Relaxed structures: Fm-3m Ir(111) on Fd-3m ZrMo2(111)

4 cells of Ir(111) on 1 of ZrMo2(111), with [01-1] along [10-1]; the film is strained by −1.0% and −1.0% in the plane and +0.7% along its normal. The learned potential PET-MAD placed the film on the substrate, for up to three pairs of terminations. DFT then relaxed up to 6 Å on each side of the interface, with the rest of the substrate held and the rest of the film rigid, and the same atoms of each slab alone.

The strained slab of Fm-3m Ir(111) alone (Ir24), relaxed in r2SCAN+rVV10:
24
Lattice="5.3648 0 0 -2.6824 4.6461 0 0 0 25.6" pbc="T T F"
Ir 1.355 0.753 7.29
Ir 4.038 0.753 7.29
Ir 0.014 3.076 7.29
Ir 2.697 3.076 7.29
Ir -0.004 1.538 9.47
Ir 2.678 1.538 9.47
Ir -1.346 3.861 9.47
Ir 1.337 3.861 9.47
Ir 1.331 2.316 11.685
Ir 4.013 2.316 11.685
Ir -0.01 4.639 11.685
Ir 2.672 4.639 11.685
Ir 1.339 0.762 13.922
Ir 4.021 0.762 13.922
Ir -0.002 3.085 13.922
Ir 2.68 3.085 13.922
Ir 0.001 1.538 16.132
Ir 2.683 1.538 16.132
Ir -1.341 3.861 16.132
Ir 1.342 3.861 16.132
Ir 1.342 2.314 18.312
Ir 4.024 2.314 18.312
Ir 0.001 4.637 18.312
Ir 2.683 4.637 18.312

The interface (Ir24Mo12Zr6), relaxed in r2SCAN+rVV10:
42
Lattice="5.3648 0 0 -2.6824 4.6461 0 0 0 38.4" pbc="T T F"
Mo 1.292 0.746 7.108
Mo 4.067 0.745 7.104
Mo 2.677 3.151 7.116
Zr -0.001 3.099 8.56
Mo 2.682 1.55 9.145
Zr 5.362 0.002 9.701
Mo -1.34 2.323 11.295
Mo 1.339 2.323 11.295
Mo -0.002 4.641 11.292
Zr 0 0 12.938
Mo 0.005 3.09 13.481
Zr 2.686 1.54 14.034
Mo 0.012 1.521 15.659
Mo -1.338 3.86 15.656
Mo 1.363 3.858 15.658
Zr 2.71 1.52 17.426
Mo -2.659 4.613 17.904
Zr 0.036 3.074 18.136
Ir 2.673 3.016 20.026
Ir 1.35 0.724 20.063
Ir 3.999 0.718 20.058
Ir -0.014 3.031 20.547
Ir 2.694 4.565 22.436
Ir 1.367 2.233 22.56
Ir 4.004 2.228 22.571
Ir 0.008 4.594 22.573
Ir 0.002 1.464 24.737
Ir -1.343 3.795 24.74
Ir 1.349 3.797 24.739
Ir 2.682 1.471 24.787
Ir 1.35 0.692 26.98
Ir 4.032 0.692 26.98
Ir 0.009 3.015 26.98
Ir 2.691 3.015 26.98
Ir 1.353 2.239 29.191
Ir 4.035 2.239 29.191
Ir 0.012 4.562 29.191
Ir 2.694 4.562 29.191
Ir 0.013 1.465 31.371
Ir 2.695 1.465 31.371
Ir -1.329 3.788 31.371
Ir 1.354 3.788 31.371
